Relaxed structures from a DFT study of O at the Σ9 (221)[1-10] symmetric tilt grain boundary in fcc Rh

They can include metastable forms and reference structures, such as a clean host or a free molecule. Learned potentials proposed many of the starting structures, and made any amorphous part.

A bicrystal and its third vector (ORh152), relaxed in r2SCAN:
153
Lattice="5.3749 8.0623 0.0059 -5.3749 8.0623 0.0059 -0.0001 0.018 24.666" pbc="T T T"
Rh 0.671 2.045 0.544
Rh -2.018 10.105 0.546
Rh 0.671 10.103 0.548
Rh 3.359 10.105 0.546
Rh -0.673 4.206 1.094
Rh 2.014 4.206 1.1
Rh -0.671 12.265 1.1
Rh 2.013 12.265 1.1
Rh -2.016 6.544 1.678
Rh 0.671 6.542 1.685
Rh 3.357 6.544 1.678
Rh 0.671 14.605 1.68
Rh -3.362 8.726 2.372
Rh -0.674 8.726 2.371
Rh 2.015 8.726 2.371
Rh 4.703 8.726 2.366
Rh 0.671 2.917 3.013
Rh -2.017 10.979 3.013
Rh 0.671 10.976 3.016
Rh 3.358 10.979 3.013
Rh -3.361 5.164 3.6
Rh -0.673 5.166 3.601
Rh 2.014 5.166 3.607
Rh -0.673 13.226 3.605
Rh -4.704 7.382 4.24
Rh -2.018 7.385 4.243
Rh 0.671 7.388 4.25
Rh 3.36 7.385 4.243
Rh -0.672 1.567 4.89
Rh -3.362 9.629 4.902
Rh -0.675 9.629 4.908
Rh 2.016 9.629 4.908
Rh -2.017 3.828 5.514
Rh 0.671 3.826 5.515
Rh -2.016 11.89 5.52
Rh 0.671 11.89 5.517
Rh -0.677 6.05 6.145
Rh -3.36 6.038 6.154
Rh 2.018 6.05 6.151
Rh -0.674 14.1 6.16
Rh -4.704 8.263 6.782
Rh -2.021 8.271 6.78
Rh 0.671 8.272 6.785
Rh 3.363 8.271 6.78
Rh -0.671 2.46 7.392
Rh -3.362 10.522 7.404
Rh -0.672 10.528 7.398
Rh 2.013 10.528 7.398
Rh 0.671 4.711 8.023
Rh -2.015 4.696 8.06
Rh -2.018 12.758 8.066
Rh 0.671 12.761 8.062
Rh -3.36 6.918 8.679
Rh -0.681 6.944 8.676
Rh 2.023 6.944 8.682
Rh -0.673 14.981 8.685
Rh 0.671 1.082 9.271
Rh -2.018 9.189 9.293
Rh 0.671 9.187 9.292
Rh 3.36 9.189 9.293
Rh -0.714 3.353 9.929
Rh 2.056 3.353 9.935
Rh -0.66 11.427 9.958
Rh 2.002 11.427 9.958
Rh -2.037 5.56 10.641
Rh 3.379 5.56 10.641
Rh 0.671 5.689 10.588
Rh 0.671 13.598 10.656
Rh -3.344 7.845 11.168
Rh 4.686 7.845 11.168
Rh -0.672 7.901 11.186
Rh 2.014 7.901 11.192
O 0.671 3.822 11.412
Rh -2.009 10.024 11.803
Rh 3.351 10.024 11.803
Rh 0.671 10.061 11.791
Rh 0.671 1.803 11.873
Rh -3.361 6.048 12.89
Rh -0.688 6.091 12.897
Rh 2.029 6.091 12.903
Rh -0.673 14.11 12.896
Rh -2.024 3.883 13.447
Rh 0.67 11.947 13.449
Rh 0.67 3.892 13.502
Rh -2.01 11.946 13.453
Rh -0.667 9.628 14.047
Rh 2.009 9.628 14.047
Rh -0.694 1.566 14.07
Rh -3.339 9.628 14.082
Rh -4.704 7.436 14.718
Rh -2.02 7.436 14.722
Rh 0.671 7.437 14.724
Rh 3.361 7.436 14.722
Rh -3.365 5.187 15.369
Rh -0.677 5.194 15.369
Rh 2.018 5.194 15.375
Rh -0.669 13.25 15.375
Rh 0.671 2.939 15.968
Rh -2.014 11.004 15.969
Rh 0.671 11.004 15.97
Rh 3.355 11.004 15.969
Rh -3.359 8.775 16.617
Rh -0.672 8.776 16.61
Rh 2.013 8.776 16.61
Rh 4.7 8.775 16.611
Rh -2.016 6.531 17.26
Rh 0.671 6.532 17.265
Rh 3.357 6.531 17.26
Rh 0.671 14.595 17.265
Rh -0.673 4.269 17.875
Rh 2.014 4.269 17.88
Rh -0.673 12.335 17.884
Rh 2.014 12.335 17.884
Rh 0.671 2.051 18.527
Rh -2.019 10.116 18.514
Rh 0.671 10.115 18.512
Rh 3.36 10.116 18.514
Rh -3.362 7.898 19.142
Rh -0.674 7.898 19.138
Rh 2.015 7.898 19.144
Rh 4.703 7.898 19.142
Rh -2.017 5.637 19.753
Rh 0.671 5.635 19.757
Rh 3.358 5.637 19.753
Rh 0.671 13.702 19.761
Rh -0.674 3.395 20.412
Rh 2.015 3.395 20.418
Rh -0.672 11.457 20.416
Rh 2.013 11.457 20.416
Rh 0.671 1.172 21.063
Rh -2.017 9.234 21.059
Rh 0.671 9.234 21.055
Rh 3.358 9.234 21.059
Rh -3.36 6.982 21.647
Rh -0.674 6.983 21.643
Rh 2.015 6.983 21.649
Rh -0.674 15.044 21.653
Rh -2.017 4.733 22.292
Rh 0.67 4.735 22.298
Rh -2.017 12.795 22.298
Rh 0.67 12.796 22.298
Rh -0.673 2.551 22.977
Rh -3.361 10.613 22.989
Rh -0.673 10.613 22.984
Rh 2.014 10.613 22.984
Rh -4.705 8.273 23.567
Rh -2.016 8.274 23.56
Rh 0.67 8.275 23.559
Rh 3.357 8.274 23.56
Rh -3.36 6.112 24.114
Rh -0.673 6.114 24.113
Rh 2.014 6.114 24.119
Rh -0.674 14.174 24.12

A bicrystal and its third vector (ORh76), relaxed in r2SCAN:
77
Lattice="5.3749 0 0.0001 2.6874 8.0623 0.0124 0.0005 0.0376 24.7268" pbc="T T T"
Rh 3.361 2.054 0.544
Rh 6.048 2.053 0.544
Rh 2.019 4.215 1.102
Rh 4.705 4.215 1.102
Rh 3.361 6.554 1.686
Rh 6.048 6.555 1.678
Rh 2.017 0.677 2.369
Rh 4.703 0.677 2.368
Rh 3.36 2.926 3.017
Rh 6.048 2.929 3.012
Rh 2.016 5.176 3.608
Rh 4.705 5.176 3.608
Rh 6.048 7.392 4.245
Rh 3.36 7.394 4.252
Rh 2.019 1.577 4.9
Rh 4.701 1.577 4.9
Rh 3.36 3.834 5.521
Rh 6.048 3.831 5.518
Rh 2.021 6.049 6.159
Rh 4.7 6.049 6.159
Rh 0.673 0.228 6.768
Rh 3.36 0.214 6.785
Rh 2.016 2.469 7.405
Rh 4.705 2.469 7.405
Rh 6.048 4.713 8.033
Rh 3.36 4.691 8.076
Rh 4.701 6.941 8.673
Rh 7.394 6.941 8.673
Rh 0.673 1.096 9.277
Rh 3.36 1.135 9.301
Rh 2.049 3.353 9.968
Rh 4.672 3.353 9.968
Rh 6.048 5.672 10.601
Rh 3.361 5.585 10.662
Rh 4.703 7.859 11.177
Rh 7.394 7.859 11.178
O 6.048 3.82 11.454
Rh 0.673 1.806 11.919
Rh 3.361 1.939 11.851
Rh 4.693 6.108 12.946
Rh 7.403 6.108 12.946
Rh 3.36 3.901 13.506
Rh 6.048 3.916 13.55
Rh 2.032 1.602 14.138
Rh 4.689 1.602 14.138
Rh 3.361 7.464 14.783
Rh 6.048 7.463 14.77
Rh 2.016 5.226 15.433
Rh 4.705 5.226 15.433
Rh 3.361 2.975 16.033
Rh 6.048 2.976 16.033
Rh 2.016 0.744 16.667
Rh 4.706 0.744 16.667
Rh 3.361 6.563 17.322
Rh 6.048 6.564 17.323
Rh 2.016 4.305 17.943
Rh 4.706 4.305 17.943
Rh 3.361 2.089 18.572
Rh 6.048 2.081 18.585
Rh 4.706 7.932 19.204
Rh 7.39 7.932 19.205
Rh 3.361 5.673 19.819
Rh 6.049 5.676 19.821
Rh 2.018 3.432 20.479
Rh 4.704 3.432 20.478
Rh 0.673 1.208 21.119
Rh 3.36 1.209 21.116
Rh 4.705 7.022 21.712
Rh 7.392 7.022 21.713
Rh 3.361 4.773 22.36
Rh 6.048 4.775 22.357
Rh 2.016 2.587 23.039
Rh 4.705 2.587 23.039
Rh 0.672 0.254 23.625
Rh 3.359 0.254 23.626
Rh 4.703 6.154 24.179
Rh 7.391 6.154 24.179
